Relaxed point defects in BiYCs2S4 (P2/c)

Each is one defect in a periodic cell, named by the atoms that it adds and removes. Nearby atoms may have rearranged, and its site needn't be the most stable one. Unless it was free, the lattice is the bulk crystal's, which may come from another functional.

One S vacancy (Bi6Cs12S23Y6, charge +2), loosely relaxed in r2SCAN+rVV10:
47
Lattice="2.0436 8.2485 -6.8167 8.3626 -8.2485 0.0097 -6.319 -8.2485 -6.8264" pbc="T T T"
Cs -0.637 -1.026 -11.976
Bi 3.569 -7.191 -11.927
Cs -0.617 -5.192 -11.947
S -3.748 -5.114 -10.365
S -3.67 -1.109 -10.384
S 4.607 -5.101 -10.274
S 1.449 -3.054 -10.177
S 1.466 1.09 -10.107
S 1.468 -7.168 -10.004
Y 2.403 -4.948 -8.706
Bi 2.497 -9.47 -8.599
Cs -1.636 -3.142 -8.55
Y 2.568 -13.472 -8.493
Cs -1.623 -7.228 -8.528
Cs 6.761 -3.055 -8.526
Cs -1.595 1.021 -8.531
Y 2.564 3.137 -8.49
Bi 2.602 -1.073 -8.436
S 3.641 -11.405 -6.958
S -4.692 -7.188 -6.994
S 3.626 -3.194 -6.976
S 3.662 1.069 -6.988
S 3.632 5.109 -6.945
S 0.489 -13.353 -6.68
S 0.42 -9.345 -6.657
S 0.532 -5.159 -6.698
S 0.429 -1.1 -6.685
S 0.443 3.14 -6.706
S 8.785 -1.073 -6.615
Cs -2.659 -5.15 -5.153
Y 1.57 5.148 -5.153
Y 1.565 -11.324 -5.149
Cs 5.79 -9.31 -5.103
Cs 5.744 -5.147 -5.093
Y 1.532 -3.112 -5.112
Cs 5.703 -1.012 -5.107
Bi 1.535 1.073 -5.095
Bi 1.415 -7.22 -4.961
S 2.686 -9.312 -3.577
S 2.65 -1.086 -3.589
S 2.589 -5.136 -3.529
S -0.548 -3.161 -3.303
S 7.732 -7.169 -3.243
S 7.797 -3.099 -3.247
Cs 4.705 -7.208 -1.667
Cs 4.664 -3.096 -1.669
Bi 0.51 -1.067 -1.713

One S vacancy (Bi6Cs12S23Y6, charge -2), loosely relaxed in r2SCAN+rVV10:
47
Lattice="2.0436 8.2485 -6.8167 8.3626 -8.2485 0.0097 -6.319 -8.2485 -6.8264" pbc="T T T"
Bi 3.635 -7.125 -11.958
Cs -0.465 -1.009 -11.999
Cs -0.612 -5.111 -11.921
S -3.525 -1.039 -10.556
S -3.723 -5.082 -10.33
S 4.682 -5.079 -10.346
S 1.456 -7.073 -10.091
S 1.544 -3.134 -10.111
S 1.19 0.991 -9.693
Y 2.495 -13.355 -8.575
Bi 2.867 -9 -8.553
Cs -1.621 -2.985 -8.591
Bi 2.532 -0.97 -8.554
Cs -1.589 -7.196 -8.53
Y 2.535 -5.134 -8.525
Cs 6.706 -3.055 -8.484
Y 2.522 3.042 -8.483
Cs -1.787 0.999 -8.372
S 3.683 -11.434 -6.965
S -4.685 -7.166 -7.034
S 3.685 -3.277 -6.865
S 3.706 1.074 -6.919
S 3.589 5.065 -6.891
S 0.413 -4.947 -6.821
S 0.462 -13.324 -6.676
S 0.499 -9.332 -6.746
S 0.428 3.125 -6.676
S 0.388 -1.095 -6.555
S 8.757 -1.059 -6.627
Bi 1.623 -7.034 -5.422
Y 1.591 -11.244 -5.183
Cs 5.53 -5.565 -5.223
Cs 5.661 -9.377 -5.099
Cs -2.559 -5.301 -5.098
Y 1.57 -3.114 -5.089
Bi 1.493 1.056 -5.094
Cs 5.765 -1.096 -5.013
Y 1.426 5.154 -5.043
S 2.636 -9.238 -3.593
S 2.564 -5.073 -3.474
S 7.572 -3.572 -3.535
S 2.667 -1.079 -3.54
S -0.577 -3.185 -3.273
S 7.731 -7.276 -3.21
Cs 4.668 -7.173 -1.679
Cs 4.737 -3.066 -1.7
Bi 0.51 -1.111 -1.672

One S vacancy (Bi6Cs12S23Y6, charge +1, atomic moments summing to 0.5 μB), loosely relaxed in r2SCAN+rVV10:
47
Lattice="2.0436 8.2485 -6.8167 8.3626 -8.2485 0.0097 -6.319 -8.2485 -6.8264" pbc="T T T"
Cs -0.634 -1.028 -11.956
Bi 3.57 -7.206 -11.916
Cs -0.622 -5.181 -11.949
S -3.734 -5.116 -10.362
S -3.669 -1.087 -10.383
S 4.615 -5.115 -10.281
S 1.455 -3.094 -10.154
S 1.506 1.069 -10.094
S 1.432 -7.165 -10.019
Y 2.427 -4.996 -8.657
Y 2.551 -13.434 -8.515
Bi 2.53 -9.316 -8.473
Cs -1.643 -7.223 -8.533
Cs -1.651 -3.12 -8.544
Cs 6.749 -3.065 -8.519
Bi 2.585 -1.026 -8.495
Cs -1.601 1.021 -8.527
Y 2.569 3.107 -8.523
S -4.703 -7.181 -6.99
S 3.621 -3.206 -6.966
S 3.67 1.067 -6.978
S 3.627 -11.412 -6.933
S 3.622 5.106 -6.941
S 0.476 -13.352 -6.682
S 0.49 -5.136 -6.71
S 0.42 -1.094 -6.677
S 0.454 3.139 -6.707
S 0.404 -9.336 -6.647
S 8.781 -1.076 -6.624
Y 1.56 -11.347 -5.129
Cs 5.75 -9.298 -5.113
Bi 1.573 -7.234 -5.148
Cs -2.645 -5.179 -5.127
Cs 5.732 -5.174 -5.1
Y 1.538 -3.114 -5.112
Cs 5.711 -1.04 -5.096
Bi 1.523 1.067 -5.099
Y 1.541 5.151 -5.116
S 2.68 -9.328 -3.586
S 2.654 -1.084 -3.584
S 2.598 -5.124 -3.545
S -0.559 -3.157 -3.302
S 7.728 -7.175 -3.239
S 7.813 -3.108 -3.241
Cs 4.693 -7.208 -1.683
Cs 4.676 -3.096 -1.696
Bi 0.513 -1.073 -1.713

One S vacancy (Bi6Cs12S23Y6, charge -1, atomic moments summing to 0.7 μB), relaxed in r2SCAN+rVV10:
47
Lattice="2.0436 8.2485 -6.8167 8.3626 -8.2485 0.0097 -6.319 -8.2485 -6.8264" pbc="T T T"
Cs -0.616 -5.149 -11.952
Cs -0.567 -1.019 -11.977
Bi 3.606 -7.178 -11.938
S -3.619 -1.059 -10.47
S -3.713 -5.108 -10.343
S 4.658 -5.092 -10.32
S 1.489 -3.099 -10.155
S 1.437 -7.085 -10.049
S 1.244 1.028 -9.807
Y 2.507 -13.372 -8.571
Y 2.485 -5.017 -8.608
Cs -1.642 -3.045 -8.563
Bi 2.523 -0.937 -8.562
Cs -1.615 -7.199 -8.528
Cs 6.721 -3.06 -8.489
Y 2.529 3.053 -8.51
Bi 2.708 -9.038 -8.412
Cs -1.765 0.994 -8.393
S -4.698 -7.17 -7.01
S 3.692 1.066 -6.951
S 3.652 -11.409 -6.949
S 3.664 -3.255 -6.903
S 3.6 5.069 -6.917
S 0.467 -5.047 -6.773
S 0.466 -13.331 -6.682
S 0.469 -9.295 -6.677
S 0.438 3.114 -6.693
S 0.405 -1.094 -6.609
S 8.773 -1.068 -6.634
Bi 1.756 -7.137 -5.34
Y 1.584 -11.296 -5.162
Cs 5.624 -5.436 -5.191
Cs 5.704 -9.353 -5.101
Cs -2.595 -5.246 -5.107
Y 1.57 -3.125 -5.106
Bi 1.505 1.05 -5.093
Y 1.459 5.131 -5.073
Cs 5.756 -1.085 -5.043
S 2.67 -9.277 -3.602
S 2.672 -1.092 -3.556
S 2.594 -5.085 -3.495
S 7.66 -3.45 -3.478
S -0.565 -3.172 -3.287
S 7.737 -7.248 -3.223
Cs 4.684 -7.185 -1.686
Cs 4.743 -3.065 -1.702
Bi 0.517 -1.105 -1.693

One Y vacancy (Bi6Cs12S24Y5, charge -3), loosely relaxed in r2SCAN+rVV10:
47
Lattice="2.0436 8.2485 -6.8167 8.3626 -8.2485 0.0097 -6.319 -8.2485 -6.8264" pbc="T T T"
Cs -0.487 -4.988 -11.957
Cs -0.533 -1.025 -11.961
Bi 3.57 -7.033 -11.898
S -3.742 -5.105 -10.421
S -3.621 -1.135 -10.444
S 4.704 -5.33 -10.182
S 1.402 -7.088 -10.13
S 1.423 -3.11 -9.963
S 1.383 1.082 -10.037
Cs -1.619 -7.079 -8.612
Y 2.539 -5.13 -8.559
Cs 6.661 -3.134 -8.608
Bi 2.578 -1.147 -8.614
Y 2.542 -13.373 -8.485
Bi 2.57 -9.391 -8.457
Cs -1.621 -3.115 -8.53
Cs -1.63 0.885 -8.451
Y 2.577 3.078 -8.515
S 3.701 -11.375 -7.078
S -4.639 -7.153 -7.018
S 3.624 5.122 -6.955
S 3.656 -7.217 -6.936
S 3.657 -3.165 -6.913
S 3.712 1.159 -6.917
S 0.455 -13.482 -6.794
S 0.366 -9.147 -6.787
S 8.744 -1.148 -6.71
S 0.443 3.132 -6.72
S 0.465 -5.097 -6.646
S 0.376 -1.124 -6.564
Cs 5.612 -9.35 -5.059
Bi 1.51 -7.326 -5.132
Cs 5.697 -5.203 -5.096
Cs -2.75 -5.091 -5.118
Y 1.537 -3.118 -5.09
Cs 5.733 -1.014 -5.131
Bi 1.55 1.04 -5.139
Y 1.539 5.171 -5.129
S 2.698 -1.076 -3.569
S 2.645 -9.251 -3.487
S 2.618 -5.056 -3.477
S 7.737 -7.198 -3.262
S -0.558 -3.152 -3.265
S 7.778 -3.163 -3.316
Cs 4.678 -7.208 -1.69
Bi 0.473 -1.04 -1.69
Cs 4.771 -3.069 -1.617

One Y vacancy (Bi6Cs12S24Y5, charge -2, atomic moments summing to 0.6 μB), relaxed in r2SCAN+rVV10:
47
Lattice="2.0436 8.2485 -6.8167 8.3626 -8.2485 0.0097 -6.319 -8.2485 -6.8264" pbc="T T T"
Cs -0.493 -5.024 -11.963
Cs -0.555 -1.031 -11.951
Bi 3.562 -7.035 -11.906
S -3.754 -5.111 -10.413
S -3.63 -1.136 -10.426
S 4.706 -5.331 -10.172
S 1.408 -7.108 -10.118
S 1.417 1.082 -10.07
S 1.374 -3.12 -9.931
Cs -1.625 -7.1 -8.611
Y 2.545 -5.13 -8.578
Cs 6.668 -3.091 -8.618
Bi 2.551 -1.159 -8.601
Y 2.532 -13.376 -8.471
Bi 2.587 -9.412 -8.476
Cs -1.646 -3.135 -8.513
Cs -1.622 0.897 -8.457
Y 2.569 3.086 -8.509
S 3.712 -11.375 -7.085
S -4.642 -7.161 -7.02
S 3.625 5.116 -6.958
S 3.615 -7.208 -6.921
S 3.655 -3.159 -6.934
S 3.697 1.141 -6.931
S 0.437 -13.496 -6.793
S 0.401 -9.113 -6.732
S 8.757 -1.137 -6.703
S 0.442 3.132 -6.722
S 0.492 -5.13 -6.62
S 0.389 -1.126 -6.583
Cs 5.639 -9.341 -5.084
Bi 1.513 -7.31 -5.132
Cs 5.707 -5.191 -5.102
Cs -2.757 -5.104 -5.117
Y 1.558 -3.091 -5.082
Cs 5.741 -1.015 -5.136
Bi 1.553 1.05 -5.136
Y 1.535 5.172 -5.128
S 2.702 -1.076 -3.569
S 2.616 -9.195 -3.543
S 2.609 -5.09 -3.503
S 7.744 -7.189 -3.26
S -0.545 -3.152 -3.276
S 7.78 -3.156 -3.307
Cs 4.691 -7.216 -1.685
Bi 0.482 -1.034 -1.684
Cs 4.783 -3.049 -1.601

One Bi vacancy (Bi5Cs12S24Y6, charge -3), loosely relaxed in r2SCAN+rVV10:
47
Lattice="2.0436 8.2485 -6.8167 8.3626 -8.2485 0.0097 -6.319 -8.2485 -6.8264" pbc="T T T"
Cs -0.496 -5.238 -11.923
Cs -0.678 -1.049 -11.903
S -3.733 -5.138 -10.416
S -3.601 -1.208 -10.296
S 4.664 -4.973 -10.243
S 1.451 -3.149 -10.08
S 1.427 1.058 -10.054
S 1.408 -7.211 -9.953
Bi 2.609 -9.251 -8.657
Y 2.601 -5.211 -8.579
Cs -1.684 1.038 -8.581
Y 2.506 -13.431 -8.45
Cs -1.625 -7.211 -8.523
Cs -1.651 -3.243 -8.474
Cs 6.757 -3.054 -8.524
Bi 2.557 -1.101 -8.519
Y 2.546 3.118 -8.548
S -4.671 -7.21 -7.115
S 3.674 1.092 -6.985
S 3.646 -11.47 -6.895
S 3.72 -7.17 -6.949
S 3.619 -3.129 -6.915
S 3.655 5.094 -6.943
S 0.376 -13.144 -6.841
S 0.479 -5.124 -6.659
S 0.371 -1.117 -6.692
S 8.798 -1.114 -6.693
S 0.46 3.155 -6.728
S 0.398 -9.276 -6.563
Cs 5.815 -0.991 -5.154
Y 1.536 -11.437 -5.119
Cs 5.7 -9.348 -5.106
Bi 1.524 -7.229 -5.125
Cs -2.788 -5.32 -5.093
Cs 5.718 -5.118 -5.112
Y 1.518 -3.094 -5.1
Bi 1.543 1.078 -5.111
Y 1.556 5.225 -5.118
S 2.686 -1.034 -3.675
S 2.668 -9.309 -3.547
S 2.633 -5.054 -3.489
S -0.585 -3.233 -3.352
S 7.698 -7.164 -3.259
S 7.821 -3.116 -3.327
Cs 4.7 -2.896 -1.752
Cs 4.741 -7.164 -1.644
Bi 0.461 -0.966 -1.581

One Bi vacancy (Bi5Cs12S24Y6, charge -2, atomic moments summing to 0.6 μB), loosely relaxed in r2SCAN+rVV10:
47
Lattice="2.0436 8.2485 -6.8167 8.3626 -8.2485 0.0097 -6.319 -8.2485 -6.8264" pbc="T T T"
Cs -0.504 -5.23 -11.937
Cs -0.673 -1.046 -11.916
S -3.741 -5.141 -10.409
S -3.614 -1.185 -10.317
S 4.634 -4.952 -10.248
S 1.464 -3.149 -10.08
S 1.433 1.054 -10.058
S 1.451 -7.191 -9.968
Bi 2.617 -9.262 -8.637
Cs -1.623 -7.221 -8.555
Cs -1.664 1.027 -8.562
Y 2.52 -13.43 -8.462
Y 2.547 -5.2 -8.525
Cs -1.651 -3.227 -8.482
Cs 6.78 -3.055 -8.515
Bi 2.542 -1.09 -8.511
Y 2.55 3.117 -8.548
S -4.673 -7.213 -7.122
S 3.671 1.087 -6.984
S 3.642 -11.457 -6.903
S 3.708 -7.168 -6.949
S 3.616 -3.141 -6.919
S 3.65 5.096 -6.948
S 0.394 -13.173 -6.819
S 0.382 -1.12 -6.691
S 8.794 -1.103 -6.671
S 0.464 3.155 -6.718
S 0.396 -9.251 -6.591
S 0.462 -5.137 -6.639
Y 1.505 -11.381 -5.164
Cs 5.711 -9.343 -5.113
Bi 1.53 -7.225 -5.113
Cs -2.764 -5.313 -5.11
Cs 5.72 -5.129 -5.101
Y 1.515 -3.093 -5.088
Cs 5.79 -0.997 -5.132
Bi 1.541 1.07 -5.117
Y 1.564 5.203 -5.112
S 2.674 -1.039 -3.651
S 2.661 -9.337 -3.565
S 2.628 -5.067 -3.5
S 7.714 -7.169 -3.253
S -0.586 -3.226 -3.346
S 7.83 -3.121 -3.314
Cs 4.732 -7.167 -1.658
Cs 4.7 -2.93 -1.742
Bi 0.49 -0.97 -1.607

One interstitial S atom (Bi6Cs12S25Y6, charge -2), loosely relaxed in r2SCAN+rVV10:
49
Lattice="2.0436 8.2485 -6.8167 8.3626 -8.2485 0.0097 -6.319 -8.2485 -6.8264" pbc="T T T"
Bi 3.62 -7.182 -11.976
Cs -0.528 -5.103 -11.928
Cs -0.665 -1.444 -11.736
S 4.673 -5.154 -10.355
S -3.756 -5.041 -10.404
S -3.679 -1.11 -10.438
S 1.501 -7.131 -10.108
S 1.618 -3.153 -10.032
S 1.51 0.987 -9.746
Cs -1.591 -7.14 -9.007
Y 2.545 -13.401 -8.554
Cs -1.598 0.979 -8.621
Bi 2.595 -9.28 -8.525
Y 2.665 -5.184 -8.487
Cs -1.625 -3.129 -8.5
Cs 6.767 -3.12 -8.452
Bi 2.729 -1.101 -8.491
Y 2.642 3.108 -8.501
S 3.69 -7.249 -7.067
S 3.638 -11.377 -7.019
S -4.718 -7.132 -7.043
S 3.762 1.108 -6.868
S 3.598 5.108 -6.909
S 0.605 -4.851 -6.826
S 3.785 -3.207 -6.847
S 0.471 -13.346 -6.697
S 0.508 -9.544 -6.729
S 8.759 -1.061 -6.671
S 0.455 3.116 -6.715
S 0.454 -1.082 -6.628
S -1.615 -7.111 -6.007
Bi 0.811 -7.172 -5.334
Bi 1.531 1.048 -5.155
Y 1.606 -11.348 -5.073
Cs 5.709 -9.235 -5.129
Cs 5.648 -5.309 -5.076
Y 1.62 -3.109 -5.07
Cs 5.766 -1.06 -5.086
Y 1.479 5.148 -5.127
Cs -2.793 -4.642 -4.877
S 2.662 -1.057 -3.583
S 2.731 -9.402 -3.533
S 2.606 -5.063 -3.477
S 7.754 -3.202 -3.334
S 7.74 -7.2 -3.241
S -0.473 -3.111 -3.233
Cs 4.661 -7.19 -1.729
Cs 4.658 -3.019 -1.693
Bi 0.541 -1.016 -1.687

One interstitial S atom (Bi6Cs12S25Y6, charge -1, atomic moments summing to 0.6 μB), loosely relaxed in r2SCAN+rVV10:
49
Lattice="2.0436 8.2485 -6.8167 8.3626 -8.2485 0.0097 -6.319 -8.2485 -6.8264" pbc="T T T"
Bi 3.584 -7.191 -11.974
Cs -0.59 -5.179 -11.889
Cs -0.688 -1.484 -11.913
S -3.673 -1.111 -10.476
S -3.732 -5.092 -10.382
S 4.626 -5.114 -10.395
S 1.419 -7.128 -10.088
S 1.573 -3.133 -10.075
S 1.542 0.913 -9.72
Cs -1.599 1.015 -8.737
Y 2.542 -13.417 -8.551
Bi 2.528 -9.299 -8.598
Cs -1.627 -7.164 -8.499
Y 2.625 -5.171 -8.54
Cs -1.612 -3.084 -8.539
Cs 6.748 -3.09 -8.465
Bi 2.71 -1.166 -8.475
Y 2.592 3.097 -8.51
S 3.572 -11.333 -7.086
S 3.66 -7.224 -7.064
S -4.692 -7.125 -6.978
S 3.595 5.058 -6.967
S 3.76 -3.239 -6.855
S 3.741 1.093 -6.919
S 0.458 -9.434 -6.784
S 0.584 -4.937 -6.832
S 0.445 -13.355 -6.723
S 0.469 -1.1 -6.661
S 8.77 -1.078 -6.675
S 0.447 3.109 -6.725
Bi 1.286 -7.15 -5.262
S -1.37 -7.006 -5.254
Y 1.535 -11.327 -5.152
Cs 5.74 -9.169 -5.191
Bi 1.566 1.049 -5.151
Cs 5.7 -5.283 -5.109
Y 1.593 -3.096 -5.109
Cs 5.743 -1.032 -5.074
Y 1.5 5.127 -5.145
Cs -2.903 -4.471 -4.99
S 2.717 -9.383 -3.624
S 2.569 -5.134 -3.56
S 2.691 -1.049 -3.569
S 7.776 -3.198 -3.348
S -0.487 -3.11 -3.259
S 7.754 -7.205 -3.238
Cs 4.678 -3.115 -1.754
Cs 4.668 -7.216 -1.731
Bi 0.536 -1.035 -1.708

One interstitial Cs atom (Bi6Cs13S24Y6, charge +1), loosely relaxed in r2SCAN+rVV10:
49
Lattice="2.0436 8.2485 -6.8167 8.3626 -8.2485 0.0097 -6.319 -8.2485 -6.8264" pbc="T T T"
Cs -0.518 -5.195 -12.104
Bi 3.588 -7.175 -11.94
Cs -0.891 -1.634 -11.645
S -3.746 -5.031 -10.444
S 4.591 -5.104 -10.31
S -3.755 -1.112 -10.349
S 1.459 -7.154 -10.163
S 1.496 -3.177 -10.046
S 1.432 1.022 -9.904
Cs -1.669 -7.185 -9.238
Bi 2.47 -9.345 -8.566
Cs -1.656 1.018 -8.561
Y 2.565 -13.393 -8.549
Y 2.546 -5.168 -8.519
Bi 2.556 -1.09 -8.467
Y 2.528 3.069 -8.512
Cs -1.688 -3.178 -8.397
Cs 6.694 -3.037 -8.355
S 3.549 -11.323 -6.996
S 3.664 -7.197 -6.965
S -4.65 -7.126 -7.046
S 3.685 1.069 -6.951
S 3.568 5.07 -6.975
S 3.629 -3.193 -6.91
S 0.49 -13.375 -6.716
S 0.364 -9.432 -6.664
S 0.527 -5.05 -6.727
S 0.427 -1.093 -6.691
S 8.795 -1.03 -6.672
S 0.418 3.132 -6.713
Cs -1.644 -7.119 -5.991
Cs 5.792 -9.137 -5.154
Cs 5.739 -1.12 -5.196
Bi 1.504 1.075 -5.164
Y 1.463 -11.352 -5.118
Cs 5.705 -5.171 -5.086
Y 1.53 -3.111 -5.12
Y 1.468 5.17 -5.148
Bi 1.733 -7.233 -5.044
Cs -2.998 -4.45 -4.793
S 2.737 -9.361 -3.608
S 2.636 -1.123 -3.635
S 2.605 -5.153 -3.529
S 7.76 -3.148 -3.302
S 7.762 -7.16 -3.239
S -0.52 -3.109 -3.249
Cs 4.718 -7.209 -1.709
Cs 4.668 -3.083 -1.729
Bi 0.531 -1.046 -1.723

One interstitial Y atom (Bi6Cs12S24Y7, charge +3), loosely relaxed in r2SCAN+rVV10:
49
Lattice="2.0436 8.2485 -6.8167 8.3626 -8.2485 0.0097 -6.319 -8.2485 -6.8264" pbc="T T T"
Bi 3.597 -7.224 -12.118
Cs -0.675 -5.23 -11.959
Cs -0.576 -1.048 -11.898
S -3.658 -1.101 -10.514
S 4.553 -5.232 -10.319
S -3.717 -5.08 -10.345
S 1.394 -7.212 -10.133
S 1.365 -3.247 -10.017
S 1.389 1.19 -10.038
Bi 2.517 -9.301 -9.079
Cs -1.589 0.998 -8.565
Y 2.586 -13.447 -8.529
Cs -1.619 -7.217 -8.472
Y 2.523 -5.158 -8.489
Cs 6.747 -3.224 -8.487
Cs -1.705 -3.08 -8.482
Bi 2.543 -1.109 -8.428
Y 2.549 3.138 -8.425
S -4.661 -7.151 -6.978
S 3.868 -6.962 -7
S 3.592 -3.128 -6.959
S 3.663 1.032 -7.036
S 3.675 5.116 -6.939
S 0.413 -13.443 -6.776
S 3.592 -11.471 -6.839
S 0.464 -1.061 -6.672
S 8.788 -1.125 -6.704
S 0.468 3.101 -6.674
S 0.42 -9.43 -6.578
S 0.4 -5.026 -6.606
Y 2.911 -9.11 -6.038
Cs 5.693 -1.046 -5.2
Y 1.574 5.106 -5.215
Y 1.576 -2.972 -5.067
Bi 1.587 1.104 -5.069
Y 1.288 -11.671 -4.98
Cs 6.062 -9.294 -4.966
Cs -2.737 -5.112 -5.026
Cs 5.737 -5.084 -5.045
Bi 1.269 -6.754 -4.892
S 2.713 -1.041 -3.556
S 2.708 -9.545 -3.521
S 2.584 -5.026 -3.475
S 7.827 -3.128 -3.36
S -0.493 -3.143 -3.252
S 7.798 -7.135 -3.222
Cs 4.681 -7.283 -1.765
Cs 4.713 -3.065 -1.699
Bi 0.556 -1.082 -1.703

One interstitial Y atom (Bi6Cs12S24Y7, charge +2, atomic moments summing to 0.7 μB), loosely relaxed in r2SCAN+rVV10:
49
Lattice="2.0436 8.2485 -6.8167 8.3626 -8.2485 0.0097 -6.319 -8.2485 -6.8264" pbc="T T T"
Bi 3.572 -7.197 -12.057
Cs -0.668 -5.111 -11.972
Cs -0.591 -1.051 -11.894
S -3.638 -1.122 -10.499
S 4.583 -5.214 -10.299
S -3.69 -5.109 -10.338
S 1.324 -6.921 -10.122
S 1.401 -3.144 -9.987
S 1.414 1.146 -10.02
Bi 2.356 -9.285 -9.327
Cs -1.609 0.994 -8.551
Y 2.594 -13.475 -8.517
Cs -1.619 -7.201 -8.451
Y 2.528 -5.113 -8.482
Cs 6.729 -3.179 -8.501
Cs -1.714 -3.084 -8.473
Bi 2.585 -1.1 -8.447
Y 2.55 3.125 -8.424
S 3.7 1.069 -6.993
S -4.679 -7.19 -6.937
S 3.859 -6.886 -6.943
S 3.629 -3.097 -6.919
S 3.645 5.106 -6.93
S 0.422 -13.451 -6.754
S 3.611 -11.58 -6.761
S 0.491 -1.062 -6.692
S 8.777 -1.129 -6.675
S 0.467 3.09 -6.69
S 0.359 -9.461 -6.588
S 0.412 -5.012 -6.59
Y 2.892 -9.14 -6.297
Y 1.541 5.092 -5.172
Y 1.582 -2.973 -5.065
Cs 5.735 -1.021 -5.112
Bi 1.602 1.091 -5.067
Y 1.324 -11.644 -4.98
Cs 6.043 -9.306 -4.999
Cs -2.704 -5.172 -4.992
Cs 5.735 -5.126 -5.041
Bi 1.315 -6.794 -4.9
S 2.729 -9.482 -3.667
S 2.592 -5.041 -3.476
S 2.715 -1.046 -3.531
S 7.803 -3.394 -3.356
S -0.5 -3.149 -3.252
S 7.804 -7.192 -3.213
Cs 4.688 -7.289 -1.759
Cs 4.722 -3.094 -1.712
Bi 0.536 -1.086 -1.687

One interstitial Bi atom (Bi7Cs12S24Y6, charge +3), loosely relaxed in r2SCAN+rVV10:
49
Lattice="2.0436 8.2485 -6.8167 8.3626 -8.2485 0.0097 -6.319 -8.2485 -6.8264" pbc="T T T"
Bi 3.587 -7.216 -12.132
Cs -0.691 -5.242 -11.955
Cs -0.558 -1.02 -11.929
S -3.64 -1.085 -10.539
S 4.533 -5.239 -10.344
S -3.728 -5.079 -10.344
S 1.377 -7.217 -10.138
S 1.335 -3.216 -10.069
S 1.401 1.189 -10.037
Bi 2.539 -9.274 -9.097
Y 2.559 -13.461 -8.545
Cs -1.637 -7.194 -8.478
Y 2.486 -5.114 -8.515
Cs 6.734 -3.258 -8.477
Cs -1.723 -3.057 -8.479
Cs -1.603 1.013 -8.549
Bi 2.506 -1.093 -8.432
Y 2.558 3.124 -8.421
S -4.675 -7.158 -6.988
S 3.854 -6.806 -7.035
S 3.566 -3.103 -6.97
S 3.657 1.02 -7.032
S 3.684 5.115 -6.935
S 0.381 -13.441 -6.783
S 3.586 -11.615 -6.812
S 0.444 -1.056 -6.66
S 8.781 -1.137 -6.715
S 0.476 3.102 -6.669
S 0.517 -9.396 -6.588
S 0.38 -5.009 -6.61
Bi 3.027 -9.14 -6.024
Cs 5.689 -1.054 -5.219
Y 1.575 5.111 -5.218
Y 1.576 -2.97 -5.068
Bi 1.581 1.104 -5.069
Y 1.294 -11.676 -4.993
Cs -2.729 -5.154 -4.993
Cs 5.738 -5.07 -5.027
Cs 6.103 -9.334 -4.9
Bi 1.295 -6.725 -4.905
S 2.714 -1.041 -3.553
S 2.659 -9.577 -3.466
S 2.601 -5.006 -3.465
S 7.831 -3.107 -3.36
S 7.79 -7.143 -3.225
S -0.48 -3.17 -3.233
Cs 4.67 -7.295 -1.77
Cs 4.723 -3.03 -1.686
Bi 0.554 -1.09 -1.692

One interstitial Bi atom (Bi7Cs12S24Y6, charge +2, atomic moments summing to 0.7 μB), loosely relaxed in r2SCAN+rVV10:
49
Lattice="2.0436 8.2485 -6.8167 8.3626 -8.2485 0.0097 -6.319 -8.2485 -6.8264" pbc="T T T"
Bi 3.592 -7.121 -12.107
Cs -0.683 -5.088 -12.004
Cs -0.55 -1.036 -11.923
S -3.619 -1.103 -10.52
S -3.7 -5.102 -10.351
S 4.559 -5.212 -10.257
S 1.303 -6.907 -10.177
S 1.385 -3.127 -10.035
S 1.431 1.093 -9.972
Bi 2.371 -9.228 -9.448
Y 2.6 -13.498 -8.529
Cs -1.634 -7.178 -8.473
Y 2.472 -5.048 -8.457
Cs 6.7 -3.151 -8.498
Bi 2.574 -1.062 -8.464
Cs -1.667 1.01 -8.456
Cs -1.718 -3.069 -8.44
Y 2.545 3.098 -8.444
S -4.676 -7.223 -6.971
S 3.687 1.061 -6.98
S 3.657 5.116 -6.956
S 3.604 -3.087 -6.911
S 3.729 -6.717 -6.821
S 0.422 -13.392 -6.75
S 3.661 -11.866 -6.661
S 0.454 -1.06 -6.659
S 0.457 3.1 -6.692
S 0.491 -9.413 -6.601
Bi 3.077 -9.286 -6.616
S 0.385 -5.03 -6.582
S 8.758 -1.113 -6.64
Y 1.574 5.074 -5.213
Y 1.55 -3.007 -5.065
Cs 5.663 -1.025 -5.139
Bi 1.571 1.063 -5.085
Cs 5.743 -5.088 -5.021
Y 1.401 -11.578 -4.942
Cs 6 -9.324 -4.913
Bi 1.427 -6.874 -4.913
Cs -2.65 -5.293 -4.9
S 2.677 -9.406 -3.642
S 2.68 -1.05 -3.524
S 2.597 -5.037 -3.449
S 7.826 -3.33 -3.369
S 7.78 -7.179 -3.214
S -0.524 -3.177 -3.238
Cs 4.679 -7.261 -1.731
Cs 4.722 -3.054 -1.705
Bi 0.516 -1.106 -1.687

S in place of one Cs atom (Bi6Cs11S25Y6, charge +1), relaxed in r2SCAN+rVV10:
48
Lattice="2.0436 8.2485 -6.8167 8.3626 -8.2485 0.0097 -6.319 -8.2485 -6.8264" pbc="T T T"
Bi 3.325 -7.334 -11.917
Cs -0.609 -5.062 -11.888
Cs -0.574 -0.972 -11.858
S 4.935 -5.114 -10.714
S -3.695 -1.06 -10.412
S -3.736 -5.086 -10.32
S 1.398 -7.086 -10.06
S 1.64 -3.199 -10.069
S 1.521 1.059 -10.03
Y 2.481 -13.288 -8.575
Cs 6.791 -3.157 -8.592
Cs -1.548 1.059 -8.589
Bi 2.563 -9.307 -8.499
Bi 2.621 -1.045 -8.514
Y 2.613 3.05 -8.48
Cs -1.644 -7.08 -8.385
Cs -1.641 -3.109 -8.425
Y 2.459 -5.157 -8.337
S 3.585 -11.322 -7.009
S 3.721 -7.185 -7.03
S 3.7 -3.207 -6.916
S 3.725 1.088 -6.94
S 3.644 5.102 -6.912
S 0.444 -13.344 -6.696
S 0.395 -9.256 -6.661
S -4.637 -6.886 -6.725
S 0.499 3.137 -6.69
S 0.468 -5.079 -6.617
S 0.488 -1.073 -6.65
S 8.753 -1.098 -6.642
Y 1.507 -11.233 -5.221
Cs 5.757 -9.401 -5.134
S -3.895 -5.846 -5.066
Cs 5.753 -5.26 -5.095
Y 1.611 -3.07 -5.099
Cs 5.692 -1.031 -5.076
Bi 1.547 1.087 -5.094
Y 1.55 5.127 -5.093
Bi 1.577 -7.174 -5.044
S 2.709 -9.335 -3.601
S 2.631 -5.087 -3.503
S 2.689 -1.063 -3.523
S 7.782 -3.119 -3.319
S 7.81 -7.201 -3.172
S -0.488 -3.105 -3.238
Bi 0.544 -1.216 -1.778
Cs 4.714 -7.21 -1.709
Cs 4.702 -3.065 -1.683
